Relaxed structures: R-3m CdCN2(01-12) on Fm-3m Ar(100)

3 cells of CdCN2(01-12) on 4 of Ar(100), with [01-1-1] along [001]; the film is strained by −1.8% and −2.3% in the plane and +2.7% along its normal. The learned potential PET-MAD placed the film on the substrate, for up to three pairs of terminations. DFT then relaxed up to 6 Å on each side of the interface, with the rest of the substrate held and the rest of the film rigid, and the same atoms of each slab alone.

The interface (28 Ar, 21 C, 21 Cd and 42 N atoms), relaxed in r2SCAN+rVV10:
112
Lattice="3.6603 3.6603 0 -7.3206 7.3206 0 0 0 51.2" pbc="T T F"
Ar -0.056 3.652 6.624
Ar 3.604 3.652 6.624
Ar -3.716 7.312 6.624
Ar -0.056 7.312 6.624
Ar 1.801 1.823 9.364
Ar -1.859 5.484 9.364
Ar 1.801 5.484 9.364
Ar -1.859 9.144 9.364
Ar 0 0 12.092
Ar -3.66 3.66 12.092
Ar 0 3.66 12.092
Ar -3.66 7.321 12.092
Ar -1.83 1.83 14.68
Ar 1.83 1.83 14.68
Ar -5.49 5.49 14.68
Ar -1.83 5.49 14.68
Ar 0 0 17.268
Ar -3.66 3.66 17.268
Ar 0 3.66 17.268
Ar -3.66 7.321 17.268
Ar -1.838 1.942 20.008
Ar 1.864 1.873 19.957
Ar -5.395 5.507 20.069
Ar -1.749 5.552 20.567
Ar -0.037 0.13 22.574
Ar -3.804 3.985 23.232
Ar 0.201 3.553 23.836
Ar -4.02 7.808 23.875
N 0.01 0.4 26.325
N -2.429 2.84 26.354
N -4.874 5.282 26.359
C 0.809 1.198 26.782
C -1.632 3.641 26.806
C -4.071 6.076 26.813
Cd 1.474 4.302 26.872
Cd -0.964 6.747 26.889
Cd -3.41 9.185 26.874
N 1.622 2.011 27.246
N -0.817 4.458 27.26
N -3.253 6.89 27.268
N 1.667 4.492 29.2
N -0.774 6.935 29.212
N -3.219 9.378 29.202
C -1.208 1.618 29.716
Cd 1.832 2.223 29.668
C -3.647 4.062 29.725
Cd -0.604 4.665 29.672
C -6.093 6.502 29.717
Cd -3.046 7.107 29.674
N -0.422 2.408 30.227
N -2.859 4.851 30.232
N -5.304 7.29 30.228
N 2.148 2.498 32.036
N -0.292 4.939 32.036
N -2.732 7.379 32.036
Cd -0.155 2.701 32.573
C 2.894 3.311 32.574
Cd -2.595 5.141 32.573
C 0.454 5.751 32.574
Cd -5.036 7.582 32.573
C -1.987 8.192 32.574
N -0.019 0.462 33.111
N -2.459 2.902 33.111
N -4.899 5.343 33.111
N 0.106 2.897 34.933
N -2.334 5.337 34.933
N -4.774 7.777 34.933
Cd 0.243 0.659 35.47
Cd -2.197 3.1 35.47
C 0.852 3.71 35.471
Cd -4.637 5.54 35.47
C -1.588 6.15 35.471
C -4.028 8.59 35.471
N 1.6 4.521 36.008
N -0.84 6.961 36.008
N -3.28 9.401 36.008
N 0.505 0.855 37.83
N -1.935 3.295 37.83
N -4.376 5.735 37.83
C 1.251 1.668 38.368
C -1.19 4.108 38.368
Cd 1.862 4.718 38.367
C -3.63 6.548 38.368
Cd -0.578 7.159 38.367
Cd -3.019 9.599 38.367
N 1.998 2.479 38.904
N -0.442 4.919 38.904
N -2.882 7.36 38.904
N 2.109 4.99 40.714
N -0.332 7.43 40.714
N -2.772 9.87 40.714
C -0.76 2.124 41.205
C -3.2 4.564 41.205
C -5.641 7.005 41.205
Cd 2.299 2.742 41.268
Cd -0.141 5.182 41.268
Cd -2.581 7.622 41.268
N 0.029 2.916 41.698
N -2.411 5.357 41.698
N -4.851 7.797 41.698
N 2.479 2.921 43.701
N 0.039 5.361 43.701
N -2.401 7.801 43.701
Cd 0.196 3.079 44.038
Cd -2.244 5.519 44.038
Cd -4.684 7.959 44.038
C 3.301 3.742 44.131
C 0.861 6.182 44.131
C -1.58 8.622 44.131
N 0.448 0.889 44.545
N -1.992 3.329 44.545
N -4.432 5.769 44.545

The strained slab of R-3m CdCN2(01-12) alone (21 C, 21 Cd and 42 N atoms), relaxed in r2SCAN+rVV10:
84
Lattice="3.6603 3.6603 0 -7.3206 7.3206 0 0 0 32" pbc="T T F"
N 0.014 0.404 6.896
N -2.426 2.844 6.896
N -4.867 5.284 6.897
C 0.815 1.206 7.337
C -1.625 3.647 7.337
C -4.065 6.087 7.337
Cd 1.481 4.312 7.426
Cd -0.959 6.753 7.427
Cd -3.399 9.193 7.427
N 1.632 2.024 7.787
N -0.807 4.464 7.786
N -3.248 6.904 7.787
N 1.656 4.486 9.749
N -0.784 6.926 9.749
N -3.225 9.367 9.749
Cd 1.827 2.218 10.206
Cd -0.613 4.658 10.206
Cd -3.053 7.099 10.206
C -1.217 1.614 10.257
C -3.657 4.054 10.257
C -6.097 6.494 10.257
N -0.427 2.404 10.761
N -2.867 4.845 10.761
N -5.307 7.285 10.761
N 2.129 2.479 12.569
N -0.312 4.919 12.569
N -2.752 7.359 12.569
Cd -0.175 2.682 13.106
C 2.874 3.291 13.107
Cd -2.615 5.122 13.106
C 0.434 5.731 13.107
Cd -5.055 7.562 13.106
C -2.006 8.172 13.107
N -0.038 0.442 13.644
N -2.478 2.883 13.644
N -4.919 5.323 13.644
N 0.087 2.877 15.466
N -2.353 5.317 15.466
N -4.794 7.757 15.466
Cd 0.224 0.64 16.003
Cd -2.216 3.08 16.003
C 0.833 3.69 16.004
Cd -4.657 5.52 16.003
C -1.608 6.13 16.004
C -4.048 8.57 16.004
N 1.58 4.501 16.54
N -0.86 6.941 16.54
N -3.3 9.382 16.54
N 0.485 0.835 18.362
N -1.955 3.275 18.362
N -4.395 5.716 18.362
C 1.231 1.648 18.901
C -1.209 4.088 18.901
Cd 1.842 4.699 18.899
C -3.649 6.528 18.901
Cd -0.598 7.139 18.899
Cd -3.038 9.579 18.899
N 1.979 2.459 19.437
N -0.461 4.899 19.437
N -2.902 7.34 19.437
N 2.089 4.97 21.247
N -0.351 7.41 21.247
N -2.791 9.85 21.247
C -0.78 2.104 21.738
C -3.22 4.545 21.738
C -5.66 6.985 21.738
Cd 2.28 2.722 21.801
Cd -0.161 5.162 21.801
Cd -2.601 7.602 21.801
N 0.01 2.897 22.231
N -2.43 5.337 22.231
N -4.871 7.777 22.231
N 2.459 2.901 24.233
N 0.019 5.341 24.233
N -2.421 7.781 24.233
Cd 0.176 3.059 24.571
Cd -2.264 5.499 24.571
Cd -4.704 7.939 24.571
C 3.281 3.722 24.664
C 0.841 6.162 24.664
C -1.599 8.602 24.664
N 0.429 0.869 25.077
N -2.012 3.309 25.077
N -4.452 5.749 25.077
